Relaxed structures: R-3m ScAlCO(11-20) on P42/mnm NiF2(100)

1 cell of ScAlCO(11-20) on 4 of NiF2(100), with [1-100] along [01-1]; the film is strained by +3.6% and −3.9% in the plane and +0.1% along its normal. The learned potential PET-MAD placed the film on the substrate, for up to three pairs of terminations. DFT then relaxed up to 6 Å on each side of the interface, with the rest of the substrate held and the rest of the film rigid, and the same atoms of each slab alone.

The interface (28 Al, 28 C, 64 F, 32 Ni, 28 O and 28 Sc atoms), relaxed in r2SCAN+rVV10:
208
Lattice="3.0578 4.6184 0 -9.1733 4.6184 0 0 0 53.76" pbc="T T F"
F -3.059 1.661 6.709
F -0.001 1.661 6.709
F -6.116 6.279 6.709
F -3.059 6.279 6.709
Ni -1.53 2.248 7.685
Ni -7.645 6.866 7.685
Ni -4.587 6.866 7.685
Ni -1.53 6.866 7.685
F -6.116 3.317 8.536
F -3.059 3.317 8.536
F -0.001 3.317 8.536
F -6.116 7.935 8.536
F -1.53 0.944 9.126
F -7.646 5.562 9.126
F -4.588 5.562 9.126
F -1.53 5.562 9.126
Ni -0.001 0.002 10.007
Ni -6.117 4.62 10.007
Ni -3.059 4.62 10.007
Ni -0.001 4.62 10.007
F -4.587 3.695 10.892
F -1.53 3.695 10.892
F 1.528 3.695 10.892
F -4.587 8.313 10.892
F 0 1.394 11.401
F -6.115 6.013 11.401
F -3.058 6.013 11.401
F 0 6.013 11.401
Ni -4.587 2.309 12.294
Ni -1.529 2.309 12.294
Ni 1.529 2.309 12.294
Ni -4.587 6.928 12.294
F -6.115 3.22 13.205
F -3.058 3.22 13.205
F 0 3.22 13.205
F -6.115 7.839 13.205
F -1.529 0.911 13.692
F -7.644 5.529 13.692
F -4.587 5.529 13.692
F -1.529 5.529 13.692
Ni 0 0 14.604
Ni -6.115 4.618 14.604
Ni -3.058 4.618 14.604
Ni 0 4.618 14.604
F -4.587 3.707 15.515
F -1.529 3.707 15.515
F 1.529 3.707 15.515
F -4.587 8.326 15.515
F 0 1.398 16.002
F -6.115 6.017 16.002
F -3.058 6.017 16.002
F 0 6.017 16.002
Ni -4.587 2.309 16.913
Ni -1.529 2.309 16.913
Ni 1.529 2.309 16.913
Ni -4.587 6.928 16.913
F -6.115 3.22 17.824
F -3.058 3.22 17.824
F 0 3.22 17.824
F -6.115 7.839 17.824
F -1.529 0.911 18.311
F -7.644 5.529 18.311
F -4.587 5.529 18.311
F -1.529 5.529 18.311
Ni 0 0 19.222
Ni -6.115 4.618 19.222
Ni -3.058 4.618 19.222
Ni 0 4.618 19.222
F -4.582 3.724 20.137
F -1.53 3.699 20.137
F -4.595 8.315 20.128
F 1.529 3.722 20.158
F 0.038 1.407 20.647
F -0.038 6.026 20.603
F -3.028 6.058 20.581
F -6.164 6.029 20.655
Ni -1.572 2.277 21.523
Ni -4.563 6.892 21.519
Ni -4.588 2.343 21.558
Ni 1.521 2.378 21.588
F -6.143 3.324 22.403
F -3.047 3.217 22.498
F -0.112 3.167 22.514
F -6.024 7.862 22.495
F 1.532 5.327 22.745
F -4.501 5.391 22.777
F -1.559 5.573 22.976
F -7.698 5.895 23.264
Ni -0.06 0.052 23.841
Ni -0.118 4.571 23.904
Ni -5.724 4.458 23.97
Ni -3.006 4.543 24.248
F -2.694 1.882 24.54
F 1.492 3.56 24.607
F -3.284 6.611 24.556
F -7.53 4.239 24.878
Sc -7.458 6.318 25.476
O -0.273 1.16 25.642
C -1.339 4.296 25.591
C -4.69 4.359 25.607
Sc -1.45 6.617 25.7
Al -1.576 2.36 25.826
Al -4.38 6.312 25.906
O -5.826 7.23 26.114
Sc -6.161 8.896 27.21
C -2.829 1.937 27.305
Al -5.851 4.03 27.314
Sc -2.99 4.309 27.336
Al -0.195 4.574 27.288
O -7.295 5.156 27.339
C -3.112 6.665 27.336
O 1.157 3.376 27.378
O -0.309 1.06 28.937
C -1.33 4.239 28.927
C -4.717 4.402 28.919
Sc -7.598 6.602 28.872
Al -1.707 2.247 28.954
Al -4.312 6.384 28.954
Sc -1.472 6.615 28.961
O -5.729 7.562 28.954
C -2.829 1.908 30.563
O 1.233 3.356 30.563
Al -5.831 4.052 30.563
Sc -3.015 4.31 30.563
Al -0.2 4.568 30.563
O -7.265 5.262 30.561
C -3.2 6.712 30.562
Sc -6.074 8.927 30.562
O -0.296 1.046 32.199
Al -1.729 2.259 32.199
C -1.301 4.218 32.199
C -4.729 4.403 32.198
Al -4.302 6.361 32.199
Sc -7.603 6.618 32.198
Sc -1.486 6.619 32.199
O -5.736 7.571 32.197
C -2.829 1.908 33.835
O 1.233 3.356 33.835
Al -5.831 4.052 33.835
Sc -3.015 4.31 33.835
Al -0.2 4.568 33.835
O -7.265 5.262 33.833
C -3.2 6.712 33.834
Sc -6.074 8.927 33.834
O -0.296 1.046 35.471
Al -1.729 2.259 35.471
C -1.301 4.218 35.471
C -4.729 4.403 35.47
Al -4.302 6.361 35.471
Sc -7.603 6.618 35.471
Sc -1.486 6.619 35.471
O -5.736 7.571 35.469
C -2.829 1.908 37.108
O 1.233 3.356 37.107
Al -5.831 4.052 37.107
Sc -3.015 4.31 37.107
Al -0.2 4.568 37.108
O -7.265 5.262 37.106
C -3.2 6.712 37.106
Sc -6.074 8.927 37.106
O -0.296 1.046 38.743
Al -1.729 2.259 38.743
C -1.301 4.218 38.743
C -4.729 4.403 38.742
Al -4.302 6.361 38.743
Sc -7.603 6.618 38.743
Sc -1.486 6.619 38.743
O -5.736 7.571 38.742
C -2.829 1.908 40.38
O 1.233 3.356 40.379
Al -5.831 4.052 40.379
Sc -3.015 4.31 40.379
Al -0.2 4.568 40.38
O -7.265 5.262 40.378
C -3.2 6.712 40.378
Sc -6.074 8.927 40.379
O -0.296 1.046 42.016
Al -1.729 2.259 42.016
C -1.301 4.218 42.016
C -4.729 4.403 42.014
Al -4.302 6.361 42.015
Sc -7.603 6.618 42.015
Sc -1.486 6.619 42.015
O -5.736 7.571 42.014
C -2.859 1.953 43.626
O 1.193 3.389 43.601
Al -5.851 4.039 43.62
Sc -3.005 4.306 43.59
Al -0.178 4.585 43.618
O -7.254 5.217 43.639
C -3.174 6.675 43.635
Sc -6.103 8.952 43.665
O -0.346 1.131 45.098
O -5.812 7.416 45.086
Al -4.355 6.318 45.197
Al -1.699 2.302 45.265
C -4.657 4.332 45.29
Sc -1.43 6.606 45.283
C -1.227 4.26 45.355
Sc -7.763 6.666 45.389
Al -6.003 3.951 46.637
Al 0.216 4.797 46.668
O -7.33 5.132 46.744
C -2.856 2.095 46.849
O 1.479 3.557 46.849
Sc -2.964 4.272 46.847
C -3.736 6.857 46.977
Sc -5.559 8.195 46.969

The strained slab of R-3m ScAlCO(11-20) alone (28 Al, 28 C, 28 O and 28 Sc atoms), relaxed in r2SCAN+rVV10:
112
Lattice="3.0578 4.6184 0 -9.1733 4.6184 0 0 0 34.56" pbc="T T F"
Sc 1.065 2.737 6.611
C -0.78 4.064 6.598
C -4.702 4.277 6.713
Sc -1.552 6.732 6.73
O -5.978 7.423 6.715
O -0.22 1.184 6.825
Al -1.558 2.344 6.929
Al -4.724 6.191 6.915
C -3.26 6.711 8.213
Sc -5.913 8.916 8.181
C -2.913 2.006 8.271
Al -5.859 4.058 8.318
Sc -3.05 4.354 8.276
Al -0.146 4.644 8.36
O 1.31 3.549 8.487
O -7.21 5.226 8.467
O -0.299 1.121 9.933
Al -1.697 2.302 9.944
C -1.324 4.286 9.93
C -4.688 4.392 9.941
Sc -7.577 6.637 9.905
Al -4.323 6.38 9.952
Sc -1.491 6.659 9.981
O -5.694 7.572 9.97
C -2.822 1.943 11.557
O 1.24 3.39 11.557
Al -5.824 4.086 11.556
Sc -3.008 4.344 11.556
Al -0.193 4.602 11.557
O -7.258 5.296 11.555
C -3.193 6.746 11.556
Sc -6.066 8.962 11.556
O -0.289 1.081 13.193
Al -1.722 2.293 13.193
C -1.293 4.252 13.193
C -4.721 4.437 13.192
Al -4.295 6.395 13.192
Sc -7.595 6.652 13.192
Sc -1.479 6.654 13.193
O -5.729 7.606 13.191
C -2.822 1.943 14.829
O 1.24 3.39 14.829
Al -5.824 4.086 14.828
Sc -3.008 4.344 14.829
Al -0.193 4.602 14.829
O -7.258 5.296 14.827
C -3.193 6.746 14.828
Sc -6.066 8.962 14.828
O -0.289 1.081 16.465
Al -1.722 2.293 16.465
C -1.293 4.252 16.465
C -4.721 4.437 16.464
Al -4.295 6.395 16.464
Sc -7.595 6.652 16.464
Sc -1.479 6.654 16.465
O -5.729 7.606 16.463
C -2.822 1.943 18.101
O 1.24 3.39 18.101
Al -5.824 4.086 18.1
Sc -3.008 4.344 18.101
Al -0.193 4.602 18.101
O -7.258 5.296 18.099
C -3.193 6.746 18.1
Sc -6.066 8.962 18.1
O -0.289 1.081 19.737
Al -1.722 2.293 19.737
C -1.293 4.252 19.737
C -4.721 4.437 19.736
Al -4.295 6.395 19.736
Sc -7.595 6.652 19.736
Sc -1.479 6.654 19.737
O -5.729 7.606 19.735
C -2.822 1.943 21.373
O 1.24 3.39 21.373
Al -5.824 4.086 21.372
Sc -3.008 4.344 21.373
Al -0.193 4.602 21.373
O -7.258 5.296 21.371
C -3.193 6.746 21.372
Sc -6.066 8.962 21.372
O -0.289 1.081 23.009
Al -1.722 2.293 23.009
C -1.293 4.252 23.009
C -4.721 4.437 23.008
Al -4.295 6.395 23.008
Sc -7.595 6.652 23.008
Sc -1.479 6.654 23.009
O -5.729 7.606 23.007
C -2.851 1.987 24.619
O 1.201 3.424 24.595
Al -5.844 4.073 24.613
Sc -2.997 4.34 24.583
Al -0.171 4.619 24.612
O -7.247 5.251 24.632
C -3.167 6.71 24.628
Sc -6.095 8.986 24.658
O -0.338 1.165 26.092
O -5.805 7.45 26.079
Al -4.347 6.353 26.191
Al -1.691 2.336 26.258
C -1.219 4.294 26.349
C -4.649 4.366 26.284
Sc -1.423 6.641 26.277
Sc -7.756 6.7 26.382
Al -5.996 3.985 27.631
Al 0.224 4.832 27.661
O -7.322 5.166 27.738
C -2.849 2.129 27.842
O 1.487 3.591 27.843
Sc -2.957 4.306 27.841
C -3.729 6.891 27.971
Sc -5.552 8.229 27.963

The interface (28 Al, 28 C, 64 F, 32 Ni, 28 O and 28 Sc atoms), relaxed in r2SCAN+rVV10:
208
Lattice="3.0578 4.6184 0 -9.1733 4.6184 0 0 0 56" pbc="T T F"
F -3.059 1.661 7.035
F -0.001 1.661 7.035
F -6.116 6.279 7.035
F -3.059 6.279 7.035
Ni -1.53 2.248 8.012
Ni -7.645 6.866 8.012
Ni -4.587 6.866 8.012
Ni -1.53 6.866 8.012
F -6.116 3.317 8.863
F -3.059 3.317 8.863
F -0.001 3.317 8.863
F -6.116 7.935 8.863
F -1.53 0.944 9.453
F -7.646 5.562 9.453
F -4.588 5.562 9.453
F -1.53 5.562 9.453
Ni -0.001 0.002 10.333
Ni -6.117 4.62 10.333
Ni -3.059 4.62 10.333
Ni -0.001 4.62 10.333
F -4.587 3.695 11.219
F -1.53 3.695 11.219
F 1.528 3.695 11.219
F -4.587 8.313 11.219
F 0 1.394 11.728
F -6.115 6.013 11.728
F -3.058 6.013 11.728
F 0 6.013 11.728
Ni -4.587 2.309 12.621
Ni -1.529 2.309 12.621
Ni 1.529 2.309 12.621
Ni -4.587 6.928 12.621
F -6.115 3.22 13.532
F -3.058 3.22 13.532
F 0 3.22 13.532
F -6.115 7.839 13.532
F -1.529 0.911 14.019
F -7.644 5.529 14.019
F -4.587 5.529 14.019
F -1.529 5.529 14.019
Ni 0 0 14.93
Ni -6.115 4.618 14.93
Ni -3.058 4.618 14.93
Ni 0 4.618 14.93
F -4.587 3.707 15.841
F -1.529 3.707 15.841
F 1.529 3.707 15.841
F -4.587 8.326 15.841
F 0 1.398 16.328
F -6.115 6.017 16.328
F -3.058 6.017 16.328
F 0 6.017 16.328
Ni -4.587 2.309 17.239
Ni -1.529 2.309 17.239
Ni 1.529 2.309 17.239
Ni -4.587 6.928 17.239
F -6.115 3.22 18.15
F -3.058 3.22 18.15
F 0 3.22 18.15
F -6.115 7.839 18.15
F -1.529 0.911 18.638
F -7.644 5.529 18.638
F -4.587 5.529 18.638
F -1.529 5.529 18.638
Ni 0 0 19.549
Ni -6.115 4.618 19.549
Ni -3.058 4.618 19.549
Ni 0 4.618 19.549
F -4.601 3.717 20.442
F -1.524 3.722 20.464
F 1.526 3.719 20.473
F -4.569 8.301 20.489
F 0.043 1.429 20.906
F -0.044 6.074 20.875
F -6.09 5.993 20.988
F -3.055 6.002 20.985
Ni -1.551 2.277 21.807
Ni -4.593 2.351 21.844
Ni -4.555 6.88 21.932
Ni -7.625 6.95 21.878
F -3.076 3.365 22.643
F -6.042 7.812 22.777
F -0.073 3.073 22.85
F -6.088 3.191 22.923
F 1.523 5.305 22.956
F -7.597 5.568 23.287
F -1.531 5.613 23.264
F -4.535 5.515 23.478
Ni -0.042 0.064 24.108
Ni 0.041 4.53 24.198
Ni -2.822 4.497 24.283
Ni -6.17 4.683 24.253
F -2.758 1.95 24.65
F 1.641 3.592 24.937
F -4.696 8.466 25.246
F -4.737 4.001 25.564
O -0.298 1.211 25.745
C -1.389 4.29 25.709
Al -1.584 2.346 25.928
Sc -1.526 6.511 25.884
Sc -6.013 9.022 27.023
C -2.877 1.964 27.379
Al -0.122 4.575 27.398
C -3.069 6.617 27.399
Sc -2.982 4.343 27.466
O -7.208 5.128 27.535
O 1.337 3.598 27.582
Al -5.993 3.909 27.679
Sc -7.552 6.672 28.829
O -0.253 1.102 28.938
Al -1.671 2.231 29.006
C -1.302 4.218 28.994
C -4.655 4.373 29.003
Al -4.274 6.351 29.002
O -5.648 7.522 28.992
Sc -1.41 6.58 29.063
Sc -6.023 8.931 30.504
C -2.789 1.888 30.63
O 1.285 3.359 30.631
Al -5.814 4.059 30.646
Al -0.123 4.517 30.621
O -7.215 5.23 30.637
C -3.126 6.682 30.636
Sc -2.961 4.298 30.651
O -0.242 1.029 32.244
Al -1.675 2.241 32.244
C -1.246 4.201 32.244
C -4.675 4.386 32.243
Al -4.248 6.344 32.243
Sc -7.548 6.601 32.243
Sc -1.432 6.602 32.244
O -5.682 7.554 32.242
C -2.775 1.891 33.88
O 1.287 3.338 33.88
Al -5.777 4.035 33.88
Sc -2.961 4.293 33.88
Al -0.146 4.551 33.88
O -7.211 5.245 33.878
C -3.146 6.695 33.879
Sc -6.019 8.91 33.879
O -0.242 1.029 35.516
Al -1.675 2.241 35.516
C -1.246 4.201 35.516
C -4.675 4.386 35.515
Al -4.248 6.344 35.516
Sc -7.548 6.601 35.515
Sc -1.432 6.602 35.516
O -5.682 7.554 35.514
C -2.775 1.891 37.152
O 1.287 3.338 37.152
Al -5.777 4.035 37.152
Sc -2.961 4.293 37.152
Al -0.146 4.551 37.152
O -7.211 5.245 37.15
C -3.146 6.695 37.151
Sc -6.019 8.91 37.151
O -0.242 1.029 38.788
Al -1.675 2.241 38.788
C -1.246 4.201 38.788
C -4.675 4.386 38.787
Al -4.248 6.344 38.788
Sc -7.548 6.601 38.788
Sc -1.432 6.602 38.788
O -5.682 7.554 38.786
C -2.775 1.891 40.424
O 1.287 3.338 40.424
Al -5.777 4.035 40.424
Sc -2.961 4.293 40.424
Al -0.146 4.551 40.424
O -7.211 5.245 40.422
C -3.146 6.695 40.423
Sc -6.019 8.91 40.423
O -0.242 1.029 42.06
Al -1.675 2.241 42.06
C -1.246 4.201 42.06
C -4.675 4.386 42.059
Al -4.248 6.344 42.06
Sc -7.548 6.601 42.06
Sc -1.432 6.602 42.06
O -5.682 7.554 42.059
C -2.775 1.909 43.67
O 1.263 3.356 43.673
Al -5.775 4.041 43.697
Sc -2.96 4.287 43.675
Al -0.145 4.57 43.677
O -7.21 5.234 43.71
C -3.145 6.695 43.672
Sc -6.022 8.905 43.668
O -0.262 0.989 45.287
Al -1.664 2.234 45.316
C -4.624 4.367 45.34
Al -4.259 6.328 45.272
O -5.739 7.467 45.262
C -1.238 4.209 45.355
Sc -7.681 6.64 45.358
Sc -1.441 6.622 45.373
Al 0.087 4.754 46.699
C -3.153 6.771 46.832
C -2.753 2.01 46.909
O 1.297 3.458 46.867
Sc -5.958 8.697 46.883
Al -5.771 4.051 46.96
Sc -2.969 4.194 46.97
O -7.313 5.231 46.977
Al -4.208 6.507 48.323
C -5.042 4.84 48.609
O -5.586 7.664 48.612
Sc -6.694 5.918 48.826

The strained slab of R-3m ScAlCO(11-20) alone (28 Al, 28 C, 28 O and 28 Sc atoms), relaxed in r2SCAN+rVV10:
112
Lattice="3.0578 4.6184 0 -9.1733 4.6184 0 0 0 38.4" pbc="T T F"
O -0.372 1.065 7.681
C -1.353 4.312 7.737
Sc -1.479 6.364 7.742
Al -1.408 2.406 7.891
Sc -6.079 9.148 9.121
C -2.831 1.963 9.228
C -3.054 6.654 9.226
Al -0.084 4.561 9.271
O 1.347 3.523 9.437
Sc -2.917 4.299 9.373
O -7.199 5.128 9.431
Al -5.978 3.923 9.607
Sc -7.483 6.667 10.759
O -0.227 1.122 10.878
Al -1.637 2.264 10.923
C -1.26 4.241 10.919
C -4.626 4.402 10.904
Al -4.239 6.372 10.882
O -5.616 7.549 10.92
Sc -1.37 6.577 10.959
C -2.76 1.906 12.525
O 1.323 3.377 12.536
Al -0.091 4.537 12.538
O -7.18 5.25 12.549
C -3.095 6.705 12.522
Sc -5.978 8.93 12.469
Al -5.774 4.074 12.556
Sc -2.926 4.321 12.563
O -0.208 1.048 14.155
Al -1.641 2.26 14.155
C -1.213 4.22 14.155
C -4.641 4.404 14.154
Al -4.215 6.363 14.154
Sc -7.515 6.62 14.154
Sc -1.399 6.621 14.155
O -5.648 7.573 14.153
C -2.742 1.91 15.791
O 1.321 3.357 15.791
Al -5.744 4.054 15.79
Sc -2.928 4.312 15.791
Al -0.113 4.569 15.791
O -7.177 5.264 15.789
C -3.112 6.714 15.79
Sc -5.986 8.929 15.79
O -0.208 1.048 17.427
Al -1.641 2.26 17.427
C -1.213 4.22 17.427
C -4.641 4.404 17.426
Al -4.215 6.363 17.426
Sc -7.515 6.62 17.426
Sc -1.399 6.621 17.427
O -5.648 7.573 17.425
C -2.742 1.91 19.063
O 1.321 3.357 19.063
Al -5.744 4.054 19.062
Sc -2.928 4.312 19.063
Al -0.113 4.569 19.063
O -7.177 5.264 19.061
C -3.112 6.714 19.062
Sc -5.986 8.929 19.062
O -0.208 1.048 20.699
Al -1.641 2.26 20.699
C -1.213 4.22 20.699
C -4.641 4.404 20.698
Al -4.215 6.363 20.698
Sc -7.515 6.62 20.698
Sc -1.399 6.621 20.699
O -5.648 7.573 20.697
C -2.742 1.91 22.335
O 1.321 3.357 22.335
Al -5.744 4.054 22.334
Sc -2.928 4.312 22.335
Al -0.113 4.569 22.335
O -7.177 5.264 22.333
C -3.112 6.714 22.334
Sc -5.986 8.929 22.334
O -0.208 1.048 23.971
Al -1.641 2.26 23.971
C -1.213 4.22 23.971
C -4.641 4.404 23.97
Al -4.215 6.363 23.97
Sc -7.515 6.62 23.97
Sc -1.399 6.621 23.971
O -5.648 7.573 23.969
C -2.742 1.927 25.58
O 1.297 3.375 25.584
Al -5.742 4.06 25.608
Sc -2.927 4.306 25.585
Al -0.111 4.589 25.588
O -7.177 5.252 25.621
C -3.111 6.714 25.582
Sc -5.988 8.923 25.579
O -0.229 1.007 27.197
Al -1.631 2.253 27.227
Al -4.226 6.347 27.182
O -5.706 7.486 27.173
C -1.205 4.227 27.266
C -4.591 4.386 27.251
Sc -1.408 6.641 27.284
Sc -7.648 6.659 27.269
Al 0.12 4.772 28.61
C -3.12 6.79 28.743
C -2.72 2.028 28.82
O 1.33 3.477 28.777
Sc -5.925 8.716 28.794
Al -5.738 4.07 28.871
Sc -2.936 4.213 28.881
O -7.28 5.25 28.887
Al -4.175 6.526 30.234
C -5.008 4.859 30.52
O -5.553 7.682 30.523
Sc -6.661 5.937 30.736
